Relaxed structures from a DFT study of an O vacancy near the interface of SiO2 on the polar faces of 4H-SiC

They can include metastable forms and reference structures, such as a clean host or a free molecule. Learned potentials proposed many of the starting structures, and made any amorphous part.

A periodic cell (C91H8O62Si120, charge +1, net moment 1 μB), relaxed in r2SCAN:
281
Lattice="11.0972 0 0 -0.4268 11.089 0 -0.8096 0.6209 25.9901" pbc="T T T"
C 4.035 4.645 0.492
C 3.149 7.636 0.609
C 7.938 1.053 0.732
C 4.9 1.65 0.666
C 0.952 5.311 0.716
C 6.137 6.871 0.689
C 8.252 9.039 0.69
C 10.831 0.127 0.756
C 1.864 2.393 0.759
C 9.993 3.064 0.773
C 7.012 3.9 0.768
C 9.163 6.078 0.806
C 0.164 8.299 0.792
C 5.285 9.83 0.77
C 2.295 10.569 0.751
Si 3.599 2.912 1.245
Si 2.733 5.865 1.164
Si 6.576 2.187 1.35
Si 5.718 5.139 1.287
Si 7.833 7.332 1.345
Si 4.858 8.097 1.323
Si 1.876 8.827 1.337
Si 7.014 10.332 1.269
Si 1.44 0.673 1.379
Si 0.585 3.59 1.379
Si 8.717 4.329 1.385
Si -0.244 6.595 1.428
Si 9.963 9.511 1.369
Si 4.012 11.051 1.364
Si 9.612 1.378 1.491
C 2.737 5.853 3.118
C 6.581 2.161 3.234
C 3.604 2.911 3.166
C 5.713 5.12 3.187
C 7.862 7.328 3.226
C 4.864 8.082 3.207
C 1.892 8.814 3.224
C 7.02 10.321 3.187
C 4.02 11.044 3.239
C 1.455 0.678 3.257
C 9.589 1.398 3.325
C 0.604 3.62 3.257
C 8.722 4.365 3.257
C -0.235 6.581 3.28
C 9.987 9.531 3.25
Si 5.297 3.397 3.842
Si 2.326 4.137 3.821
Si 7.425 5.603 3.85
Si 4.436 6.35 3.818
Si 1.484 7.081 3.847
Si 6.579 8.58 3.832
Si 6.158 0.438 3.86
Si 3.171 1.188 3.857
Si 0.198 1.905 3.919
Si 8.286 2.642 3.889
Si 10.432 4.854 3.889
Si 9.57 7.814 3.883
Si 3.594 9.315 3.863
Si 0.607 10.035 3.877
Si 8.714 10.76 3.895
C 5.306 3.389 5.743
C 2.336 4.135 5.734
C 7.436 5.603 5.743
C 4.448 6.351 5.725
C 1.488 7.082 5.744
C 6.584 8.573 5.733
C 6.163 0.425 5.753
C 3.177 1.181 5.76
C 0.195 1.906 5.794
C 8.291 2.639 5.77
C 10.437 4.858 5.769
C 9.579 7.816 5.767
C 3.601 9.312 5.758
C 0.616 10.038 5.772
C 8.719 10.763 5.777
Si 1.476 0.677 6.406
Si 9.574 1.403 6.389
Si 6.58 2.146 6.379
Si 3.606 2.902 6.388
Si 0.634 3.637 6.384
Si 8.722 4.369 6.374
Si 5.724 5.118 6.36
Si 2.757 5.853 6.382
Si -0.221 6.587 6.372
Si 7.86 7.335 6.361
Si 4.879 8.075 6.37
Si 1.902 8.807 6.39
Si 10.007 9.54 6.399
Si 7.01 10.286 6.395
Si 4.031 11.034 6.391
C 5.727 5.118 8.246
C 7.865 7.341 8.238
C 1.479 0.679 8.3
C 9.579 1.399 8.264
C 6.582 2.136 8.264
C 3.613 2.895 8.292
C 0.646 3.636 8.266
C 8.732 4.365 8.254
C 2.76 5.851 8.284
C -0.21 6.592 8.251
C 4.886 8.072 8.268
C 1.907 8.808 8.284
C 10.015 9.545 8.286
C 7.016 10.289 8.289
C 4.033 11.03 8.291
Si 6.994 3.866 8.844
Si 9.166 6.122 8.83
Si 7.876 0.928 8.919
Si 4.885 1.661 8.943
Si 1.912 2.409 8.935
Si 10.042 3.114 8.857
Si 4.035 4.617 8.923
Si 1.055 5.355 8.915
Si 6.168 6.838 8.886
Si 3.187 7.576 8.92
Si 0.2 8.311 8.909
Si 8.302 9.055 8.905
Si 5.31 9.794 8.921
Si 2.331 10.532 8.925
Si -0.661 11.275 8.919
C 10.06 3.101 10.722
C 6.992 3.855 10.7
C 9.172 6.125 10.681
C 7.885 0.933 10.834
C 4.045 4.617 10.837
C 1.059 5.35 10.83
C 6.176 6.834 10.783
C 3.195 7.578 10.83
C 0.202 8.305 10.806
C 8.311 9.053 10.803
C 5.316 9.794 10.827
C 2.331 10.534 10.821
C -0.658 11.283 10.82
C 4.888 1.66 10.878
C 1.917 2.415 10.852
Si 8.741 4.361 11.111
Si 1.48 0.682 11.441
Si 5.779 5.101 11.4
Si -0.248 6.569 11.408
Si 7.893 7.305 11.387
Si 4.912 8.063 11.449
Si 1.901 8.81 11.44
Si 10.027 9.552 11.42
Si 7.033 10.285 11.433
Si 9.594 1.433 11.465
Si 6.613 2.172 11.465
Si 3.614 2.907 11.516
Si 0.612 3.63 11.467
Si 2.772 5.853 11.463
Si 4.028 11.009 11.484
C 8.752 4.342 12.837
C 1.489 0.687 13.316
C 5.829 5.088 13.289
C -0.269 6.542 13.315
C 7.918 7.276 13.282
C 1.891 8.81 13.332
C 10.039 9.567 13.304
C 7.04 10.277 13.315
C 6.631 2.179 13.418
C 0.578 3.635 13.43
C 2.796 5.866 13.376
C 4.937 8.052 13.377
C 4.03 10.991 13.415
C 9.594 1.458 13.455
C 3.604 2.925 13.496
Si 7.652 5.448 13.806
Si 8.369 2.888 13.901
Si 10.207 4.804 13.864
Si 4.568 6.309 13.931
Si 1.435 7.078 13.918
Si 9.608 7.817 13.861
Si 6.668 8.525 13.937
Si 8.738 10.779 13.946
Si 6.192 0.412 13.952
Si 3.178 1.156 14.008
Si 0.229 1.889 14.017
Si 5.37 3.427 14
Si 2.269 4.197 14.045
Si 3.596 9.216 14.008
Si 0.637 10.059 13.954
C 8.733 4.426 15.16
H 1.284 7.141 15.369
O 9.529 7.933 15.498
O 5.558 3.674 15.639
O 4.794 6.193 15.577
O 6.96 8.547 15.577
O 3.478 8.886 15.626
O 0.702 10.254 15.629
O 8.72 10.502 15.583
O 5.685 11.38 15.57
O 2.964 1.058 15.662
O 0.418 1.697 15.699
O 2.047 4.46 15.678
Si 8.449 8.982 16.115
H 8.71 4.471 16.243
Si 1.528 0.611 16.286
Si 5.236 4.971 16.558
Si 6.317 0.634 17.105
Si 2.443 5.113 17.099
Si 3.183 8.206 17.082
O 7.609 1.593 17.232
H 10.482 1.819 17.178
O 2.444 6.731 17.163
O 3.935 4.607 17.467
O 5.038 1.482 17.639
O 6.321 5.382 17.696
O 8.64 8.913 17.689
O 4.631 8.058 17.835
O 1.588 0.63 17.938
O 6.067 10.351 17.953
O 10.134 1.637 18.07
O 8.611 3.75 18.348
O 1.535 4.453 18.303
Si 8.626 2.119 18.355
O 8.992 6.464 18.743
Si 5.533 9.041 18.747
Si 4.789 2.209 19.045
Si 8.405 7.983 18.972
O 3.211 2.57 19.179
Si 6.048 5.049 19.299
O 6.804 8.16 19.303
O 5.674 3.481 19.361
Si 8.825 4.977 19.385
Si 1.474 0.614 19.55
Si 2.091 3.63 19.572
O 8.159 1.46 19.766
H 5.014 5.894 19.887
O 4.519 9.577 19.908
O 0.932 2.465 20.13
O 9.332 8.608 20.122
O -0.171 10.831 20.09
O 5.151 1.142 20.181
O 7.42 5.145 20.182
O 10.099 4.471 20.29
O 2.366 11.186 20.346
Si 3.979 10.895 20.666
O 2.466 4.601 20.805
Si 9.996 9.798 20.959
Si -0.327 3.271 21.146
Si 8.546 1.098 21.292
O 8.785 10.726 21.496
O 9.74 2.175 21.63
O 0.98 6.597 21.714
Si 1.657 5.179 22.117
O -0.2 9.032 22.064
O 7.229 1.158 22.224
O 4.482 10.762 22.19
O 0.529 3.986 22.315
Si 0.195 7.607 22.731
Si 5.577 11.583 23.087
O 9.952 6.787 23.177
O 2.506 5.449 23.454
O 5.166 1.552 23.918
O 1.182 7.877 23.983
O 8.828 4.465 24.076
O 4.102 3.706 24.227
O 6.174 10.646 24.23
O 9.725 2.04 24.29
O 5.031 6.013 24.284
O 3.933 8.227 24.255
O 6.665 8.246 24.273
O 2.335 10.126 24.309
O 8.706 10.375 24.345
O -0.028 11.266 24.311
O 2.577 1.609 24.373
Si 9.567 5.886 24.469
Si 3.65 5.178 24.6
Si 4.022 2.226 24.796
Si 5.301 7.527 24.815
Si 2.431 8.575 24.752
Si 7.305 9.672 24.827
Si 1.466 11.333 24.904
Si 9.608 11.644 24.889
Si 8.774 3.133 25.041
O 7.424 2.149 25.32
O -0.108 5.685 25.268
O 8.526 6.772 25.342
H 0.979 3.024 25.653
H 6.234 4.503 25.664
H -0.666 8.874 25.686
H 4.445 10.466 25.667

A periodic cell (C91H8O62Si120, charge +1, net moment 1 μB), relaxed in r2SCAN:
281
Lattice="11.0972 0 0 -0.4268 11.089 0 -0.8096 0.6209 25.9901" pbc="T T T"
C 4.051 4.634 0.5
C 4.913 1.637 0.649
C 3.163 7.627 0.621
C 7.948 1.04 0.725
C 0.963 5.3 0.718
C 6.149 6.861 0.693
C 8.264 9.024 0.697
C 10.84 0.11 0.757
C 1.874 2.381 0.755
C 10.002 3.049 0.773
C 7.022 3.888 0.769
C 9.173 6.064 0.808
C 0.174 8.286 0.795
C 5.294 9.816 0.774
C 2.305 10.557 0.752
Si 3.612 2.9 1.233
Si 2.745 5.853 1.159
Si 6.584 2.174 1.338
Si 5.729 5.128 1.285
Si 7.844 7.318 1.344
Si 4.87 8.085 1.324
Si 1.886 8.816 1.335
Si 7.024 10.32 1.26
Si 1.448 0.66 1.371
Si 0.594 3.578 1.373
Si 8.727 4.314 1.381
Si -0.234 6.583 1.425
Si 9.974 9.496 1.367
Si 4.021 11.04 1.354
Si 9.622 1.363 1.483
C 2.745 5.841 3.117
C 6.587 2.148 3.227
C 3.612 2.897 3.159
C 5.723 5.108 3.188
C 7.87 7.315 3.228
C 4.873 8.069 3.209
C 1.899 8.802 3.225
C 7.028 10.309 3.183
C 4.028 11.033 3.234
C 1.462 0.666 3.253
C 9.595 1.386 3.32
C 0.611 3.607 3.254
C 8.729 4.352 3.255
C -0.227 6.568 3.281
C 9.994 9.518 3.251
Si 6.165 0.426 3.85
Si 3.178 1.176 3.846
Si 5.304 3.384 3.832
Si 2.333 4.124 3.811
Si 7.433 5.59 3.845
Si 4.443 6.338 3.812
Si 1.491 7.069 3.84
Si 6.587 8.568 3.825
Si 0.204 1.893 3.909
Si 8.292 2.629 3.88
Si 10.439 4.84 3.882
Si 9.577 7.801 3.877
Si 3.601 9.303 3.854
Si 0.613 10.023 3.869
Si 8.721 10.748 3.886
C 6.169 0.414 5.747
C 5.311 3.376 5.737
C 2.34 4.121 5.727
C 7.441 5.591 5.74
C 4.452 6.338 5.721
C 1.492 7.069 5.74
C 6.59 8.562 5.729
C 3.182 1.169 5.753
C 0.198 1.894 5.788
C 8.295 2.628 5.765
C 10.44 4.845 5.765
C 9.585 7.804 5.763
C 3.606 9.3 5.752
C 0.62 10.026 5.767
C 8.723 10.752 5.771
Si 5.728 5.106 6.349
Si 1.479 0.665 6.393
Si 9.578 1.391 6.377
Si 6.585 2.135 6.369
Si 3.611 2.889 6.375
Si 0.637 3.624 6.372
Si 8.726 4.357 6.365
Si 2.761 5.839 6.37
Si -0.217 6.574 6.361
Si 7.866 7.324 6.351
Si 4.884 8.063 6.357
Si 1.906 8.794 6.377
Si 10.01 9.528 6.388
Si 7.016 10.275 6.383
Si 4.036 11.023 6.377
C 5.729 5.106 8.239
C -0.209 6.578 8.244
C 7.869 7.329 8.232
C 1.481 0.667 8.288
C 9.58 1.388 8.256
C 6.585 2.126 8.259
C 3.615 2.883 8.282
C 0.645 3.624 8.258
C 8.732 4.354 8.25
C 2.761 5.836 8.275
C 4.89 8.06 8.258
C 1.909 8.794 8.273
C 10.014 9.533 8.278
C 7.019 10.278 8.28
C 4.037 11.019 8.279
Si 10.041 3.102 8.847
Si 6.995 3.857 8.836
Si 9.167 6.11 8.822
Si 7.878 0.916 8.909
Si 4.886 1.65 8.928
Si 1.912 2.397 8.917
Si 4.037 4.605 8.908
Si 1.055 5.342 8.903
Si 6.172 6.825 8.87
Si 3.191 7.561 8.899
Si 0.2 8.297 8.892
Si 8.301 9.044 8.894
Si 5.314 9.783 8.903
Si 2.334 10.52 8.903
Si -0.661 11.263 8.903
C 10.054 3.09 10.715
C 6.988 3.849 10.7
C 9.171 6.114 10.677
C 7.884 0.922 10.828
C 1.913 2.403 10.832
C 4.045 4.605 10.83
C 1.056 5.336 10.824
C 6.181 6.822 10.77
C 3.199 7.56 10.811
C 0.199 8.29 10.79
C 8.304 9.043 10.797
C 5.319 9.783 10.812
C 2.334 10.52 10.797
C -0.662 11.269 10.803
C 4.888 1.649 10.865
Si 8.74 4.351 11.108
Si 1.479 0.668 11.409
Si 5.777 5.098 11.385
Si 2.766 5.838 11.44
Si -0.251 6.558 11.398
Si 7.895 7.296 11.379
Si 4.919 8.052 11.412
Si 1.902 8.794 11.401
Si 10.021 9.538 11.4
Si 7.029 10.278 11.432
Si 9.594 1.42 11.455
Si 6.612 2.161 11.45
Si 3.607 2.892 11.493
Si 0.607 3.611 11.454
Si 4.031 10.996 11.459
C 8.746 4.335 12.837
C 1.489 0.664 13.272
C 5.82 5.096 13.307
C -0.275 6.528 13.312
C 7.917 7.267 13.281
C 4.95 8.042 13.347
C 1.895 8.787 13.281
C 10.03 9.551 13.278
C 7.031 10.278 13.327
C 9.592 1.444 13.447
C 6.626 2.179 13.398
C 0.568 3.61 13.414
C 2.785 5.848 13.374
C 4.037 10.975 13.39
C 3.592 2.909 13.474
Si 7.661 5.442 13.815
Si 4.542 6.313 13.846
Si 8.368 2.874 13.896
Si 10.207 4.785 13.862
Si 1.422 7.075 13.9
Si 9.606 7.812 13.863
Si 6.684 8.525 13.937
Si 3.596 9.204 13.934
Si 0.636 10.032 13.89
Si 8.739 10.769 13.943
Si 6.182 0.424 13.972
Si 3.171 1.127 13.971
Si 0.237 1.852 14.009
Si 5.351 3.413 13.954
Si 2.245 4.167 14.037
C 8.734 4.407 15.166
H 1.296 7.161 15.354
O 9.517 7.932 15.497
O 0.718 10.164 15.54
O 6.058 0.43 15.59
O 2.979 0.991 15.605
O 5.528 3.715 15.585
O 6.959 8.541 15.587
O 3.508 8.769 15.553
O 8.718 10.499 15.576
O 0.452 1.613 15.67
O 1.976 4.428 15.662
O 4.687 6.309 15.678
Si 8.459 8.99 16.143
Si 1.557 0.495 16.242
H 8.721 4.45 16.252
Si 5.178 4.883 16.603
Si 3.774 7.565 16.568
H 10.384 1.778 17.076
Si 2.357 5.033 17.111
O 2.534 6.668 17.085
Si 6.202 0.749 17.156
O 7.444 1.763 17.336
O 3.854 4.486 17.409
O 4.873 1.501 17.721
O 6.219 5.331 17.725
O 8.687 8.948 17.716
O 4.669 8.054 17.764
O 1.268 11.421 17.84
O 6.012 10.399 17.886
O 10.023 1.586 17.953
O 1.462 4.546 18.346
Si 8.598 2.158 18.405
O 8.66 3.787 18.54
O 8.887 6.497 18.737
Si 5.552 9.066 18.678
Si 8.372 8.016 18.996
Si 4.535 2.2 19.148
Si 1.329 10.384 19.134
O 6.768 8.142 19.195
O 2.973 2.595 19.297
Si 5.856 5.031 19.344
O 5.467 3.473 19.434
Si 8.676 5.084 19.517
Si 1.856 3.684 19.694
O 8.172 1.437 19.791
H 4.791 5.916 19.804
O -0.128 10.41 19.831
O 4.634 9.501 19.908
O 4.958 1.112 20.249
O 0.506 2.98 20.232
O 7.207 5.227 20.198
O 9.091 8.614 20.291
O 2.401 10.744 20.333
O 9.801 4.878 20.644
Si 3.991 10.751 20.698
O 2.408 4.664 20.884
Si 9.992 9.779 20.948
Si 8.588 1.211 21.335
Si -0.536 3.612 21.322
O 9.045 10.956 21.512
O 9.486 2.501 21.743
O 1.033 6.723 21.757
O -0.248 9.061 22.115
O 7.242 1.075 22.226
Si 1.632 5.273 22.187
O 4.547 10.632 22.208
O 0.393 4.239 22.51
Si 0.178 7.657 22.773
Si 5.586 11.534 23.087
O 9.95 6.807 23.201
O 2.524 5.528 23.508
O 5.138 1.526 23.859
O 8.828 4.459 24.087
O 1.135 7.926 24.054
O 4.092 3.702 24.216
O 9.747 2.024 24.309
O 5.071 5.991 24.305
O 3.93 8.189 24.262
O 6.667 8.247 24.271
O 2.385 10.13 24.327
O 8.707 10.36 24.343
O 6.172 10.661 24.294
O -0.017 11.225 24.324
O 2.565 1.609 24.379
Si 9.578 5.878 24.468
Si 3.67 5.18 24.606
Si 4.024 2.214 24.766
Si 5.312 7.514 24.816
Si 2.438 8.573 24.764
Si 7.31 9.665 24.835
Si 1.479 11.321 24.901
Si 9.621 11.62 24.885
Si 8.784 3.121 25.036
O 7.425 2.147 25.314
O -0.102 5.667 25.277
O 8.533 6.76 25.349
H 0.986 3.014 25.65
H 6.245 4.497 25.664
H -0.654 8.861 25.69
H 4.451 10.45 25.671

A periodic cell (C91H8O62Si120, charge +2), relaxed in r2SCAN:
281
Lattice="11.0972 0 0 -0.4268 11.089 0 -0.8096 0.6209 25.9901" pbc="T T T"
C 4.053 4.635 0.497
C 3.166 7.629 0.617
C 7.948 1.042 0.721
C 4.91 1.638 0.651
C 0.966 5.302 0.715
C 6.151 6.862 0.692
C 8.267 9.024 0.7
C 10.842 0.11 0.755
C 1.874 2.382 0.754
C 10.003 3.051 0.767
C 7.022 3.889 0.767
C 9.174 6.064 0.805
C 0.175 8.286 0.793
C 5.295 9.818 0.772
C 2.305 10.557 0.751
Si 3.61 2.901 1.237
Si 2.747 5.855 1.16
Si 6.585 2.175 1.338
Si 5.732 5.129 1.287
Si 7.846 7.317 1.347
Si 4.872 8.086 1.326
Si 1.886 8.816 1.336
Si 7.024 10.321 1.262
Si 1.449 0.661 1.373
Si 0.595 3.579 1.371
Si 8.728 4.315 1.379
Si -0.233 6.583 1.425
Si 9.976 9.496 1.371
Si 4.022 11.04 1.356
Si 9.622 1.365 1.481
C 2.746 5.841 3.115
C 6.588 2.148 3.226
C 3.612 2.897 3.159
C 5.723 5.108 3.187
C 7.871 7.315 3.228
C 4.874 8.069 3.209
C 1.9 8.802 3.224
C 7.029 10.309 3.182
C 4.028 11.033 3.234
C 1.462 0.665 3.252
C 9.595 1.386 3.317
C 0.612 3.607 3.251
C 8.73 4.352 3.253
C -0.227 6.568 3.279
C 9.995 9.518 3.251
Si 6.166 0.426 3.849
Si 3.178 1.176 3.847
Si 5.304 3.384 3.832
Si 2.333 4.124 3.81
Si 7.434 5.59 3.844
Si 4.444 6.338 3.812
Si 1.492 7.068 3.839
Si 6.588 8.568 3.825
Si 0.204 1.893 3.908
Si 8.293 2.629 3.878
Si 10.439 4.84 3.881
Si 9.578 7.8 3.877
Si 3.602 9.303 3.854
Si 0.614 10.023 3.869
Si 8.722 10.748 3.886
C 6.169 0.413 5.747
C 5.311 3.375 5.737
C 2.34 4.12 5.726
C 7.441 5.59 5.74
C 4.453 6.337 5.72
C 1.492 7.068 5.739
C 6.59 8.56 5.728
C 3.182 1.168 5.753
C 0.198 1.893 5.787
C 8.295 2.627 5.763
C 10.441 4.844 5.764
C 9.585 7.803 5.763
C 3.606 9.299 5.752
C 0.621 10.025 5.767
C 8.724 10.751 5.77
Si 5.729 5.104 6.347
Si 7.866 7.322 6.35
Si 1.48 0.664 6.391
Si 9.578 1.39 6.375
Si 6.585 2.133 6.366
Si 3.611 2.888 6.373
Si 0.638 3.623 6.37
Si 8.726 4.355 6.363
Si 2.761 5.838 6.368
Si -0.217 6.573 6.36
Si 4.885 8.061 6.355
Si 1.906 8.793 6.375
Si 10.01 9.527 6.387
Si 7.016 10.274 6.381
Si 4.036 11.022 6.376
C 5.729 5.104 8.239
C -0.209 6.576 8.244
C 7.869 7.327 8.232
C 1.481 0.665 8.289
C 9.58 1.386 8.256
C 6.585 2.124 8.258
C 3.615 2.881 8.282
C 0.646 3.622 8.258
C 8.732 4.352 8.25
C 2.761 5.834 8.275
C 4.891 8.058 8.258
C 1.909 8.792 8.274
C 10.015 9.531 8.279
C 7.019 10.276 8.28
C 4.037 11.017 8.28
Si 10.041 3.1 8.844
Si 6.995 3.854 8.833
Si 9.167 6.108 8.819
Si 7.878 0.914 8.904
Si 4.887 1.647 8.924
Si 1.912 2.394 8.914
Si 4.038 4.603 8.904
Si 1.055 5.34 8.899
Si 6.172 6.823 8.867
Si 3.19 7.559 8.896
Si 0.2 8.295 8.89
Si 8.301 9.041 8.892
Si 5.314 9.781 8.9
Si 2.334 10.518 8.902
Si -0.661 11.26 8.901
C 10.054 3.088 10.714
C 6.988 3.846 10.699
C 9.171 6.111 10.677
C 7.883 0.919 10.826
C 1.913 2.399 10.834
C 4.045 4.602 10.83
C 1.055 5.334 10.823
C 6.181 6.819 10.77
C 3.199 7.557 10.812
C 0.199 8.288 10.792
C 8.304 9.04 10.797
C 5.319 9.779 10.813
C 2.334 10.517 10.802
C -0.661 11.266 10.805
C 4.888 1.645 10.866
Si 8.74 4.349 11.105
Si 1.479 0.664 11.408
Si 9.593 1.418 11.447
Si 6.612 2.157 11.445
Si 0.606 3.61 11.446
Si 5.777 5.094 11.38
Si 2.766 5.835 11.434
Si -0.251 6.555 11.395
Si 7.895 7.293 11.375
Si 4.918 8.048 11.407
Si 1.902 8.79 11.399
Si 10.021 9.535 11.396
Si 7.029 10.275 11.427
Si 3.608 2.889 11.486
Si 4.031 10.992 11.456
C 8.745 4.332 12.835
C 1.489 0.661 13.283
C 5.821 5.09 13.308
C -0.275 6.525 13.314
C 7.916 7.263 13.282
C 4.948 8.035 13.348
C 1.895 8.782 13.287
C 10.028 9.547 13.281
C 7.03 10.274 13.327
C 9.589 1.442 13.445
C 6.626 2.174 13.398
C 0.568 3.609 13.413
C 2.785 5.843 13.374
C 4.038 10.969 13.396
C 3.594 2.905 13.476
Si 7.661 5.44 13.812
Si 4.543 6.304 13.833
Si 8.366 2.873 13.892
Si 10.205 4.784 13.86
Si 1.422 7.068 13.9
Si 9.604 7.806 13.861
Si 6.681 8.521 13.93
Si 3.597 9.197 13.935
Si 0.632 10.022 13.884
Si 8.737 10.767 13.938
Si 6.184 0.421 13.967
Si 3.179 1.127 13.963
Si 0.229 1.857 13.992
Si 5.354 3.408 13.951
Si 2.246 4.162 14.029
C 8.733 4.403 15.165
H 1.303 7.149 15.357
O 9.515 7.93 15.499
O 6.059 0.43 15.593
O 2.983 0.995 15.615
O 5.534 3.7 15.589
O 6.949 8.541 15.586
O 3.511 8.756 15.561
O 0.716 10.158 15.553
O 8.717 10.499 15.576
O 0.439 1.62 15.675
O 1.976 4.42 15.661
O 4.69 6.289 15.689
Si 8.45 8.987 16.129
Si 1.547 0.507 16.182
H 8.719 4.447 16.252
Si 5.178 4.864 16.607
Si 3.791 7.542 16.558
Si 6.209 0.756 17.149
H 10.368 1.756 17.069
Si 2.362 5.021 17.105
O 2.549 6.655 17.107
O 7.468 1.746 17.344
O 3.852 4.456 17.417
O 4.89 1.541 17.716
O 6.21 5.306 17.746
O 8.664 8.949 17.707
O 4.684 8.037 17.761
O 1.279 11.408 17.825
O 5.984 10.415 17.909
O 10.055 1.584 17.971
O 1.469 4.511 18.342
Si 8.613 2.147 18.414
O 8.668 3.775 18.543
Si 5.539 9.065 18.674
O 8.864 6.503 18.759
Si 8.361 8.028 18.99
Si 4.527 2.216 19.142
O 6.764 8.182 19.242
O 2.913 2.483 19.308
Si 5.844 5.056 19.367
Si 1.197 11.053 19.351
O 5.362 3.523 19.502
Si 8.675 5.074 19.518
Si 1.853 3.671 19.694
O 8.191 1.419 19.798
H 4.82 5.989 19.823
O 4.558 9.492 19.876
O -0.17 10.55 19.891
O 4.965 1.116 20.23
O 0.521 2.922 20.242
O 7.211 5.191 20.21
O 9.136 8.653 20.246
O 2.401 10.789 20.325
O 9.832 4.863 20.616
Si 4.042 10.762 20.702
O 2.419 4.642 20.87
Si 9.955 9.793 21.008
Si -0.529 3.603 21.326
Si 8.568 1.225 21.357
O 9.009 10.955 21.565
O 9.489 2.5 21.742
O 1.04 6.71 21.741
O -0.213 9.059 22.087
O 7.213 1.104 22.223
Si 1.65 5.268 22.184
O 4.565 10.629 22.202
O 0.415 4.226 22.495
Si 0.196 7.644 22.772
Si 5.587 11.543 23.114
O 9.958 6.812 23.192
O 2.54 5.527 23.495
O 5.111 1.517 23.86
O 1.155 7.927 24.037
O 8.844 4.457 24.073
O 4.093 3.701 24.21
O 9.738 2.016 24.3
O 5.073 5.995 24.299
O 3.939 8.199 24.256
O 6.669 8.25 24.265
O 2.381 10.135 24.316
O 8.713 10.352 24.341
O 6.185 10.663 24.295
O -0.018 11.225 24.314
O 2.554 1.614 24.375
Si 9.581 5.881 24.467
Si 3.678 5.18 24.612
Si 4.009 2.22 24.777
Si 5.316 7.516 24.818
Si 2.449 8.58 24.767
Si 7.319 9.659 24.844
Si 1.475 11.322 24.905
Si 9.622 11.618 24.89
Si 8.784 3.122 25.034
O 7.42 2.151 25.306
O -0.096 5.681 25.268
O 8.53 6.758 25.342
H 0.987 3.014 25.649
H 6.246 4.497 25.662
H -0.654 8.862 25.688
H 4.45 10.451 25.67
